Relaxed structures: Pnma Sb2S3(100) on F-43m InSb(110)

2 cells of Sb2S3(100) on 3 of InSb(110), with [010] along [1-1-2]; the film is strained by +4.1% and +0.8% in the plane and −1.8% along its normal. The learned potential PET-MAD placed the film on the substrate, for up to three pairs of terminations. DFT then relaxed up to 6 Å on each side of the interface, with the rest of the substrate held and the rest of the film rigid, and the same atoms of each slab alone.

The strained slab of Pnma Sb2S3(100) alone (48 S and 32 Sb atoms), relaxed in r2SCAN+rVV10:
80
Lattice="4.6157 6.5275 0 -9.2313 6.5275 0 0 0 34.56" pbc="T T F"
S -4.32 5.896 6.506
S -1.987 8.937 6.663
Sb -1.949 6.479 7.14
Sb -4.154 2.967 7.314
S -7.708 5.713 7.421
S -5.464 9.097 7.474
S 0.9 7.109 8.306
S -1.359 3.553 8.389
Sb -5.608 6.675 8.496
Sb -3.558 10.144 8.733
Sb -0.778 1.048 9.19
Sb 1.706 4.009 9.15
S -4.759 3.781 9.521
S -2.492 6.806 9.509
S -5.414 11.376 10.222
S -7.8 8.303 10.254
Sb -2.293 4.392 10.505
Sb 0.202 7.476 10.654
S 0.443 4.992 11.157
S -1.96 1.553 11.284
S -5.426 6.57 12.262
S -3.118 9.834 12.262
Sb -7.958 5.953 12.874
Sb -5.65 9.217 12.874
S -4.317 3.327 13.177
S -2.009 6.591 13.177
S 0.977 2.032 13.946
S 3.285 5.296 13.946
Sb -4.161 5.659 14.236
Sb -1.853 8.923 14.236
Sb -2.066 1.765 14.852
Sb 0.242 5.029 14.852
S -7.193 5.383 15.138
S -4.885 8.646 15.138
S -1.896 4.093 15.923
S 0.412 7.357 15.923
Sb -7.509 7.983 16.216
Sb -5.201 11.246 16.216
S -0.797 0.851 16.827
S 1.511 4.115 16.827
S -4.257 5.751 17.883
S -1.949 9.014 17.883
Sb -4.045 3.094 18.506
Sb -1.737 6.358 18.506
S -7.672 5.727 18.799
S -5.364 8.991 18.799
S -1.423 3.747 19.557
S 0.884 7.011 19.557
Sb -5.524 6.658 19.857
Sb -3.217 9.922 19.857
Sb -0.697 0.766 20.465
Sb 1.611 4.03 20.465
S -4.809 3.676 20.768
S -2.501 6.94 20.768
S -7.787 8.228 21.528
S -5.479 11.491 21.528
Sb -2.199 4.307 21.82
Sb 0.109 7.571 21.82
S -1.971 1.677 22.439
S 0.337 4.941 22.439
S -5.37 6.515 23.48
S -3.062 9.778 23.48
Sb -7.946 5.883 24.112
Sb -5.639 9.146 24.112
S -4.279 3.301 24.499
S -1.971 6.565 24.499
S 1.034 1.986 25.132
S 3.342 5.25 25.132
Sb -4.178 5.673 25.505
Sb -1.87 8.937 25.505
Sb -2.189 1.822 26.144
Sb 0.119 5.086 26.144
S -7.13 5.314 26.352
S -4.822 8.578 26.352
S -1.912 4.072 27.292
S 0.396 7.336 27.292
Sb -7.518 8.018 27.41
Sb -5.21 11.282 27.41
S -0.761 0.806 28.047
S 1.547 4.07 28.047
